Relaxed structures: I4/mmm In(110) on Im-3m K(100)

5 cells of In(110) on 2 of K(100), with [1-13] along [01-1]; the film is strained by +1.4% and +0.5% in the plane and −1.7% along its normal. The learned potential PET-MAD placed the film on the substrate, for up to three pairs of terminations. DFT then relaxed up to 6 Å on each side of the interface, with the rest of the substrate held and the rest of the film rigid, and the same atoms of each slab alone.

The interface (In25K10), relaxed in r2SCAN+rVV10:
35
Lattice="5.304 5.304 0 -5.304 5.304 0 0 0 34.56" pbc="T T F"
K -5.303 5.303 6.625
K 0.001 5.303 6.625
K -2.651 7.951 9.274
K 2.653 7.951 9.274
K 0 0 11.922
K 0 5.304 11.922
K 2.631 7.958 14.214
K 2.645 2.669 15.443
K -0.018 0.027 16.476
K -0.028 5.308 16.475
In 2.632 7.973 17.812
In 2.6 4.855 18.735
In -2.641 5.793 18.746
In -0.489 8.006 18.73
In 0.449 2.639 18.751
In -1.03 4.17 20.949
In -4.192 4.312 20.935
In 0.963 6.448 20.937
In 4.138 6.306 20.95
In 2.632 2.674 21.314
In 0.513 1.613 23.542
In -2.669 2.673 23.542
In 1.574 4.795 23.542
In -1.608 5.856 23.542
In -0.547 9.038 23.542
In 2.636 2.668 25.838
In -0.546 3.729 25.838
In -3.729 4.79 25.838
In 3.697 5.85 25.838
In 0.514 6.911 25.838
In 0.515 1.611 28.134
In -2.668 2.672 28.134
In 1.575 4.794 28.134
In -1.607 5.854 28.134
In -0.546 9.037 28.134

The strained slab of I4/mmm In(110) alone (In25), relaxed in r2SCAN+rVV10:
25
Lattice="5.304 5.304 0 -5.304 5.304 0 0 0 22.4" pbc="T T F"
In 0.484 1.621 6.403
In 1.542 4.802 6.413
In -1.629 5.868 6.413
In 2.61 7.985 6.411
In -0.571 9.042 6.403
In 2.614 2.682 8.815
In -0.568 3.74 8.821
In -3.75 4.805 8.812
In 3.677 5.86 8.812
In 0.495 6.927 8.823
In 0.512 1.621 11.21
In -2.671 2.682 11.21
In 1.572 4.803 11.21
In -1.61 5.864 11.21
In -0.549 9.047 11.21
In 2.634 2.677 13.507
In -0.548 3.737 13.507
In -3.73 4.798 13.507
In 3.695 5.859 13.507
In 0.513 6.92 13.507
In 0.513 1.62 15.803
In -2.669 2.681 15.803
In 1.574 4.802 15.803
In -1.609 5.863 15.803
In -0.548 9.045 15.803
